Relaxed surfaces of PbV2O6 (C2/m)

Miller indices refer to the conventional cell with roughly a = 15.7 Å, b = 3.7 Å, c = 9.3 Å, beta = 109.3°. A slab's termination, or an adsorbate's site, needn't be the most stable one. Unless it was free, the lattice is the bulk crystal's, which may come from another functional.

A (001) slab (24 O, 4 Pb and 8 V atoms), relaxed in PBEsol:
36
Lattice="3.63 0 0 -1.815 8.1005 0 0 0 32.8218" pbc="T T F"
O 0 5.753 7.423
V 0 6.187 8.941
O 0 7.923 9.034
Pb 0 1.319 9.414
O 1.815 5.947 9.481
O 0 4.638 10.182
O 1.815 2.723 10.411
V 1.815 4.389 10.668
O 0 0.375 11.522
O 1.815 4.703 12.276
V 0 0.741 13.12
O 0 2.403 13.305
O 1.815 0.477 13.611
Pb 1.815 3.718 14.411
O 1.815 7.377 14.443
O 0 5.405 14.723
V 0 7.076 14.906
O 0 2.82 16.32
O 0 7.417 16.502
V 0 3.161 17.916
O 0 4.832 18.099
O 1.815 2.86 18.379
Pb 1.815 6.519 18.41
O 0 1.66 19.211
O 0 7.835 19.517
V 1.815 1.395 19.702
O 1.815 5.534 20.546
O 1.815 1.762 21.3
V 1.815 5.848 22.153
O 1.815 7.514 22.411
O 0 5.599 22.639
O 1.815 4.29 23.341
Pb 1.815 0.818 23.408
O 0 2.314 23.788
V 0 4.05 23.881
O 0 4.484 25.398

A (311) slab (48 O, 8 Pb and 16 V atoms), relaxed in PBEsol:
72
Lattice="9.7605 0 0 -0.4497 10.1393 0 0 0 27.6299" pbc="T T F"
O 1.662 3.29 6.94
O 0.587 5.477 8.272
V 1.463 3.958 8.372
O 7.551 5.305 8.459
Pb 5.191 4.601 8.554
O 4.49 6.702 8.9
O 2.959 3.949 9.261
O 0.137 3.294 9.388
V 8.904 5.168 9.379
O 8.663 1.028 10.217
O 3.6 9.183 10.183
V 4.427 7.653 10.284
O 9.015 6.486 10.362
O 0.855 9.15 10.643
O 8.131 4.01 10.743
O 5.47 4.054 10.821
Pb 8.269 8.645 10.811
V 9.191 2.395 10.897
O 5.92 7.705 11.033
Pb 3.213 2.789 11.359
O 3.255 7.102 11.464
V 2.243 8.91 11.473
O 0.875 2.125 11.745
V 6.739 3.891 11.958
O 2.246 4.733 12.163
O 8.014 2.419 12.414
O 2.911 0.053 12.483
O 6.498 10.015 12.613
O 6.858 5.253 12.826
O 1.476 7.694 12.807
V 2.567 6.117 12.989
O 5.814 2.709 13.142
O 8.582 7.903 13.059
V 7.163 1.192 13.537
Pb 6.105 7.483 13.575
O 4.058 6.039 13.731
O 3.228 2.711 13.898
Pb 1.181 1.266 14.055
V 0.123 7.558 14.093
O 1.472 6.041 14.488
O 8.464 0.847 14.571
V 4.719 2.633 14.641
O 5.81 1.056 14.823
O 0.427 3.497 14.804
O 0.338 8.874 15.017
O 4.374 8.697 15.147
O 9.032 6.331 15.216
O 5.04 4.017 15.467
V 0.546 4.859 15.672
O 6.411 6.625 15.885
O 4.031 1.648 16.166
V 4.593 9.979 16.157
Pb 4.072 5.961 16.27
O 1.365 1.045 16.597
V 7.855 6.355 16.733
Pb 8.777 0.105 16.819
O 1.815 4.695 16.809
O 8.915 4.74 16.887
O 5.981 9.739 16.987
V 2.859 1.097 17.346
O 8.031 2.264 17.268
O 8.383 7.721 17.413
O 3.236 9.706 17.447
O 7.149 5.456 18.242
V 8.142 3.582 18.251
O 4.327 4.801 18.369
O 2.795 2.047 18.73
Pb 2.094 4.149 19.076
O 9.495 3.444 19.17
V 5.823 4.791 19.258
O 6.699 3.273 19.358
O 5.623 5.46 20.69

A (311) slab (72 O, 12 Pb and 24 V atoms), relaxed in PBEsol:
108
Lattice="9.7605 0 0 -0.4497 10.1393 0 0 0 32.9762" pbc="T T F"
O 1.608 3.435 6.91
V 1.425 4.037 8.374
O 0.546 5.557 8.352
O 7.519 5.373 8.501
Pb 5.189 4.59 8.591
O 4.523 6.714 8.884
O 2.932 3.994 9.24
O 0.098 3.325 9.364
V 8.858 5.192 9.433
O 8.655 1.003 10.124
O 3.651 9.198 10.165
V 4.454 7.66 10.269
O 8.956 6.47 10.472
O 0.879 9.168 10.607
O 8.06 3.967 10.723
V 9.153 2.37 10.833
O 5.419 4.007 10.881
Pb 8.298 8.667 10.882
O 5.935 7.668 11.056
Pb 3.173 2.784 11.338
O 3.241 7.11 11.407
V 2.266 8.939 11.444
O 0.83 2.108 11.691
V 6.704 3.808 11.994
O 2.187 4.751 12.093
O 7.969 2.336 12.342
O 2.946 0.099 12.422
O 6.549 9.926 12.658
O 1.512 7.756 12.809
O 6.879 5.167 12.87
V 2.564 6.125 12.911
O 5.823 2.619 13.213
O 8.615 7.879 13.161
V 7.175 1.144 13.542
Pb 6.174 7.365 13.544
O 4.052 5.979 13.653
O 3.225 2.741 13.845
Pb 1.19 1.373 14.029
V 0.201 7.596 14.15
O 1.465 6.073 14.406
O 8.512 0.914 14.544
O 0.291 3.573 14.598
V 4.645 2.471 14.697
O 5.866 0.945 14.883
O 0.45 8.936 15.044
O 4.441 8.554 15.292
O 9.144 6.412 15.392
O 4.977 3.779 15.611
V 0.599 4.834 15.577
O 6.498 6.408 15.864
O 3.846 1.275 15.971
Pb 4.057 5.908 16.19
V 4.667 9.908 16.181
O 2.001 4.525 16.448
O 1.234 1.446 16.528
Pb 8.939 0.063 16.786
V 7.879 6.202 16.795
O 9.15 4.696 17.005
O 6.048 9.702 17.112
V 2.636 1.137 17.399
O 8.019 2.192 17.365
O 3.402 9.698 17.584
O 8.106 7.556 17.685
O 2.335 7.174 17.932
O 7.13 5.026 18.093
V 8.351 3.5 18.279
O 2.945 2.398 18.378
O 4.484 5.057 18.432
O 1.32 10.038 18.57
V 2.585 8.514 18.826
Pb 2.046 4.598 18.947
O 0.011 3.23 19.131
O 8.494 10.131 19.323
V 5.821 4.827 19.434
Pb 6.372 8.745 19.432
O 7.173 3.352 19.764
O 3.931 8.231 19.815
O 6.117 0.804 20.106
V 0.221 9.986 20.065
O 1.274 8.355 20.167
O 5.998 6.185 20.318
O 5.027 3.635 20.634
O 0.29 5.872 20.554
O 1.049 1.22 20.883
V 6.292 2.163 20.982
O 2.405 3.863 21.285
V 0.52 7.171 21.533
Pb 0.062 3.187 21.639
O 9.306 9 21.57
O 6.611 8.443 21.921
O 7.577 1.964 22.095
V 3.843 3.601 22.143
Pb 4.248 7.443 22.095
O 4.936 2.004 22.253
O 1.906 6.942 22.37
O 3.59 9.64 22.504
V 8.092 8.45 22.707
O 8.895 6.912 22.811
O 4.341 4.968 22.852
V 4.138 0.779 23.543
O 3.137 2.646 23.613
O 0.303 1.977 23.736
O 8.023 9.397 24.092
Pb 7.807 1.381 24.386
O 5.477 0.598 24.475
O 2.69 0.414 24.624
V 1.81 1.934 24.602
O 1.627 2.536 26.066

A (100) slab (24 O, 4 Pb and 8 V atoms), relaxed in PBEsol:
36
Lattice="3.63 0 0 0 9.4779 0 0 0 30.408" pbc="T T F"
O 0 8.937 7.263
V 0 8.821 8.836
O 1.815 2.983 9.075
O 0 7.133 9.258
O 1.815 9.227 9.274
Pb 1.815 5.483 9.485
O 0 1.091 9.846
V 1.815 1.608 9.96
O 0 4.908 11.027
O 1.815 2.031 11.604
V 0 5.213 12.695
O 1.815 5.757 12.783
Pb 0 1.412 13.142
O 1.815 8.83 13.05
O 0 3.806 13.507
O 0 6.874 13.739
V 1.815 7.421 13.879
O 1.815 1.716 14.893
O 1.815 7.762 15.515
V 1.815 2.057 16.529
O 0 2.604 16.669
O 0 5.672 16.901
Pb 0 8.065 17.266
O 1.815 0.648 17.358
O 1.815 3.721 17.625
V 0 4.265 17.713
O 1.815 7.447 18.804
O 0 4.57 19.381
V 1.815 7.87 20.448
O 0 8.387 20.562
Pb 1.815 3.995 20.923
O 1.815 0.251 21.134
O 0 2.345 21.15
O 1.815 6.495 21.333
V 0 0.657 21.572
O 0 0.541 23.145

A (11-1) slab (48 O, 8 Pb and 16 V atoms), relaxed in PBEsol:
72
Lattice="8.3013 0 0 -3.7034 9.4494 0 0 0 29.2907" pbc="T T F"
O -0.492 6.576 7.285
O 0.585 3.895 7.995
V 0.658 5.558 8.129
O 2.237 6.084 8.07
O -1.121 9.033 8.449
O 5.359 7.093 8.504
V -1.336 7.446 8.707
Pb 1.373 2.012 9.189
O -0.032 6.156 9.652
Pb 3.414 7.211 9.703
O 4.478 2.582 9.813
O 7.449 2.11 9.982
V 5.899 1.81 10.567
O 4.232 5.204 10.648
O -1.45 7.653 10.704
O 5.705 0.204 10.85
O 2.209 3.481 10.9
V 3.868 3.699 11.153
O 1.644 0.741 11.513
V -0.09 6.517 11.517
O 1.57 6.659 11.662
O 4.518 8.195 11.933
O 5.595 2.751 12.036
O -0.59 5.061 12.075
V -2.177 8.65 12.064
Pb 0.412 3.049 12.73
O -0.562 7.724 12.89
O 3.761 3.857 13.059
Pb 2.415 8.391 13.119
V 5.219 2.861 13.926
O -2.224 8.908 13.976
O 1.418 4.639 14.115
O 3.429 6.421 14.134
O 4.87 1.307 14.293
O 6.823 3.166 14.319
V 3.035 4.891 14.508
V -0.818 7.809 14.783
O 7.399 0.084 14.972
O 1.051 1.943 14.998
O -1.212 6.278 15.157
O 0.799 8.06 15.176
O 4.441 3.792 15.315
V 0.701 0.389 15.365
Pb -0.198 4.308 16.172
O -1.545 8.842 16.232
O 2.779 4.975 16.4
Pb 5.508 0.202 16.56
V 4.394 4.05 17.227
O 2.807 7.639 17.215
O 0.325 0.499 17.255
O 6 4.505 17.357
O 0.647 6.04 17.629
O 4.277 2.51 17.777
V 2.307 6.182 17.773
V -1.651 9.001 18.138
O 0.215 3.046 18.44
O 0.008 9.218 18.391
O 3.667 5.047 18.587
O -2.015 7.496 18.643
V 0.022 1.44 18.724
O 6.773 1.141 19.309
O 1.443 0.668 19.477
Pb -1.197 5.488 19.588
O 2.249 6.544 19.638
Pb 4.547 1.238 20.102
V 3.553 5.253 20.583
O 3.338 3.667 20.841
O 5.16 5.607 20.787
O -0.02 6.616 21.221
V 1.559 7.142 21.161
O 1.632 8.805 21.295
O 2.708 6.123 22.006

A (31-1) slab (48 O, 8 Pb and 16 V atoms), relaxed in PBEsol with the first 30 atoms held:
72
Lattice="9.7605 0 0 -4.4998 9.0972 0 0 0 26.3585" pbc="T T F"
O 5.252 2.645 11.208
Pb 6.134 6.547 11.222
O 2.316 3.71 11.264
V 2.667 5.302 11.264
O 0.427 8.748 11.436
V 0.183 7.133 11.512
V 9.128 1.071 11.867
O 4.384 8.553 11.943
V 6.644 2.902 12.115
O 6.995 4.493 12.115
Pb 3.177 1.657 12.157
O 4.059 5.558 12.172
O 1.46 6.023 12.547
O 0.748 1.438 12.75
O 7.86 1.715 13.12
O -0.574 6.935 13.239
O -3.223 7.212 13.608
O 5.826 2.628 13.812
O 3.227 3.092 14.187
O 0.291 4.157 14.243
V 0.642 5.748 14.243
Pb 4.109 6.994 14.202
O 2.902 0.098 14.415
V -1.842 7.58 14.491
V 7.103 1.517 14.847
O 2.359 8.999 14.923
Pb 1.152 2.103 15.136
V 4.619 3.349 15.095
O 4.97 4.94 15.095
O 2.034 6.005 15.151
O 3.669 6.229 7.296
O 0.929 6.648 7.681
O 4.588 3.514 7.906
O 0.543 2.115 7.968
O 7.547 2.343 8.195
V 4.581 5.131 8.284
Pb -1.374 6.26 8.289
O -2.876 8.541 8.345
V 2.331 6.853 8.52
O 2.56 8.444 8.711
O 6.104 5.618 8.844
V 1.457 0.964 8.935
Pb 5.412 1.554 9.013
V -0.869 2.58 9.101
O -0.666 4.21 9.253
O 2.939 1.456 9.582
O 3.497 5.533 9.621
O 0.171 1.144 10.176
O 1.467 6.495 10.281
O -1.216 6.807 10.576
O 7.919 2.231 10.841
O -0.633 6.419 15.518
O 8.502 1.844 15.782
O 5.819 2.156 16.077
O -2.645 7.506 16.183
O 3.788 3.117 16.737
O 4.347 7.194 16.777
O -1.809 4.441 17.105
V -1.606 6.07 17.258
Pb 1.873 7.096 17.346
V 5.828 7.686 17.424
O 1.182 3.033 17.514
O 4.726 0.207 17.648
V 4.955 1.798 17.839
O 0.402 0.109 18.013
Pb -1.101 2.391 18.069
V 2.705 3.52 18.075
O -0.262 6.307 18.164
O -3.017 6.535 18.39
O 2.698 5.136 18.452
O 6.357 2.002 18.678
O 3.617 2.421 19.063

A (11-1) slab (48 O, 8 Pb and 16 V atoms), relaxed in PBEsol with the first 30 atoms held:
72
Lattice="8.3013 0 0 -3.7034 9.4494 0 0 0 27.8107" pbc="T T F"
O 6.8 3.229 11.631
O -2.262 8.853 11.599
O 3.462 6.535 11.737
O 4.89 1.345 11.786
O 1.413 4.783 11.817
V 3.049 5.009 12.13
V -0.832 7.691 12.308
O 0.804 7.917 12.621
O 1.031 1.905 12.652
O -1.246 6.165 12.701
O 7.422 0.021 12.808
O 4.479 3.847 12.84
V 0.743 0.354 13.083
Pb -0.233 4.174 13.579
O -1.458 8.715 13.786
O 2.881 5.068 14.025
Pb 5.36 0.16 14.232
V 4.383 3.98 14.728
O 0.647 0.487 14.971
O 6.007 4.312 15.003
O 2.669 7.619 15.109
O 4.096 2.428 15.159
O 0.619 5.866 15.19
V 2.256 6.092 15.502
V -1.626 8.774 15.681
O 0.237 2.989 16.024
O 0.01 9 15.993
O -2.039 7.248 16.074
O 6.628 1.105 16.18
O 3.686 4.931 16.212
O 4.869 3.316 7.173
Pb 3.389 7.883 7.488
O 5.894 0.551 7.59
V 5.985 2.188 7.931
O -0.723 2.646 7.92
O -1.516 7.905 8.182
O 2.409 3.777 8.315
O 4.226 5.693 8.424
O 1.421 7.363 8.493
V 3.996 4.082 8.646
V -0.181 6.981 8.88
O -0.396 5.363 8.956
O 1.847 0.913 9.38
O 4.44 8.597 9.408
O 5.284 2.66 9.497
Pb 0.634 3.283 9.703
V -2.174 8.82 9.676
O -0.558 7.739 10.436
O 3.778 4.074 10.625
Pb 2.494 8.572 10.989
V 5.189 2.911 11.375
V -0.062 1.422 16.436
Pb -1.071 5.211 16.821
O 1.349 0.26 17.185
O 1.982 6.044 17.375
Pb 4.492 1.05 18.108
V 3.598 4.964 18.134
O -0.157 1.673 18.314
O 3.28 3.421 18.431
O 5.284 5.186 18.403
V 1.605 6.802 18.931
O 1.819 8.42 18.855
V 1.131 0.252 19.165
O 0.002 6.421 19.318
O -2.802 8.09 19.387
O 2.717 0.557 19.496
O 2.94 5.878 19.628
O 5.849 1.687 19.891
V 7.443 2.146 19.88
O -0.767 3.783 20.22
Pb -1.966 5.9 20.323
O 0.257 1.017 20.637

A (511) slab (60 O, 10 Pb and 20 V atoms), relaxed in PBEsol:
90
Lattice="10.1492 0 0 -0.8658 12.1336 0 0 0 26.2942" pbc="T T F"
O 6.297 1.378 6.95
Pb 7.999 7.469 7.392
O -0.064 8.222 7.461
O 8.546 5.35 7.74
O 8.442 2.578 8.222
O 2.383 11.99 8.272
V 6.835 1.862 8.366
O 2.419 9.262 8.652
V 0.827 8.631 8.848
O 6.243 3.442 8.982
V 8.202 4.234 8.952
V 2.177 10.997 9.484
O 6.634 0.639 9.576
O 4.018 4.845 9.622
O 7.373 7.922 9.565
O 0.287 10.127 9.559
Pb 5.867 10.508 9.629
O 9.442 4.235 10.014
O 7.061 5.369 10.002
O 0.692 7.397 9.976
O 8.14 11.29 10.018
Pb 1.564 4.937 10.219
V 5.402 4.438 10.364
O 3.6 11.009 10.412
O 1.983 2.644 10.657
O 1.037 12.03 10.693
V -0.672 11.096 10.935
V 7.018 7.003 10.956
O 5.144 3.228 11.501
O 5.486 5.9 11.598
O 2.975 7.001 11.579
Pb 5.575 0.81 11.816
V 1.752 1.44 11.753
O 5.852 8.191 11.849
O 8.339 6.925 11.894
O 6.114 10.839 11.886
O 9.306 9.785 11.954
O 0.113 0.352 12.186
O 7.849 1.711 12.274
Pb 0.452 7.672 12.401
O 0.795 5.154 12.456
V 4.304 7.013 12.514
O 3.083 1.373 12.72
O 0.585 2.521 12.868
V 5.771 9.662 13.062
V 9.138 1.493 13.232
O 4.175 8.634 13.426
O 1.677 9.783 13.574
V 0.456 4.143 13.781
O 3.965 6.001 13.838
Pb 4.308 3.483 13.893
O 7.06 9.445 14.021
O 4.647 10.804 14.108
O 5.604 1.37 14.34
O 8.795 0.316 14.408
O 9.057 2.964 14.445
O 6.57 4.231 14.401
V 3.008 9.715 14.541
Pb 9.334 10.346 14.478
O 1.785 4.155 14.716
O 9.424 5.256 14.696
O -0.384 7.928 14.793
V 7.891 4.153 15.338
V 5.432 0.06 15.359
O 2.777 8.512 15.637
O 2.857 11.259 15.602
O 1.16 0.146 15.882
V 9.507 6.718 15.93
Pb 3.196 6.219 16.075
O 4.068 3.759 16.318
O 7.848 5.786 16.293
O 5.467 6.921 16.281
O 5.903 11.999 16.276
Pb 9.042 0.648 16.665
O 4.473 1.029 16.735
O 7.536 3.234 16.729
O 0.742 6.31 16.673
O 8.275 10.516 16.718
V 2.582 0.159 16.81
V 6.708 6.922 17.342
O 8.666 7.714 17.313
V 3.933 2.525 17.446
O 2.341 1.894 17.643
V 8.074 9.294 17.929
O 1.512 11.299 18.022
O 6.467 8.578 18.072
O 6.363 5.806 18.554
O 4.824 2.934 18.833
Pb 6.911 3.687 18.902
O 8.613 9.777 19.345

A (111) slab (48 O, 8 Pb and 16 V atoms), relaxed in PBEsol with the first 28 atoms held:
72
Lattice="8.3013 0 0 -2.1161 9.9262 0 0 0 26.9104" pbc="T T F"
O 3.567 9.266 11.342
Pb 1.354 1.694 11.369
O 0.923 6.382 11.396
O 5.05 4.678 11.622
V -0.579 7.659 11.62
V 5.971 0.771 12.08
O 0.342 3.751 12.078
O 4.469 2.048 12.304
Pb 4.038 6.735 12.331
O -0.292 9.089 12.358
O 7.594 0.828 12.508
V 0.755 5.138 12.827
O -0.675 6.473 13.095
O 2.391 5.091 13.21
O 2.206 1.841 13.701
O 5.273 0.46 13.815
V 3.843 1.795 14.084
O 5.305 6.105 14.402
Pb 0.56 0.198 14.58
O 0.129 4.885 14.606
O 2.774 7.77 14.553
O 4.256 3.182 14.832
V 6.929 6.162 14.83
O -0.452 2.254 15.288
V 3.061 9.2 15.291
O 3.675 0.551 15.514
Pb 3.244 5.239 15.541
O -1.085 7.593 15.568
O 4.113 4.026 6.884
O 6.896 3.246 7.298
V 5.549 4.371 7.615
O 5.812 6.017 7.742
O -1.082 8.743 7.778
Pb 2.139 3.107 8.101
O 1.715 7.853 8.076
O 6.575 0.716 8.321
V 0.404 8.996 8.464
O 2.843 0.697 8.587
Pb 5.137 8.02 8.728
V 6.866 2.217 8.841
O 1.265 5.271 8.872
O 5.435 3.626 9.211
O 0.187 2.295 9.341
V 1.653 6.707 9.548
O 3.268 6.656 9.977
O 0.309 8.151 10.03
O 3.086 3.241 10.292
O 6.099 1.978 10.638
V 4.676 3.259 10.903
O 6.172 7.6 10.96
V -0.078 3.674 16.007
O 4.611 9.259 15.95
O 6.8 4.955 16.273
O 1.512 3.692 16.618
O 1.33 0.277 16.933
O 2.173 8.708 16.88
V 2.945 0.226 17.362
O 4.411 4.638 17.569
O 7.464 3.307 17.699
O 3.333 1.662 18.038
V 6.033 4.716 18.069
Pb 5.646 8.839 18.182
O 1.755 6.236 18.323
V 2.078 7.863 18.446
O 6.324 6.216 18.589
Pb 2.459 3.826 18.809
O 0.767 9.006 18.835
O 3.564 8.116 19.132
O 7.087 0.916 19.169
V 7.35 2.561 19.296
O 6.003 3.687 19.613
O 0.485 2.906 20.027
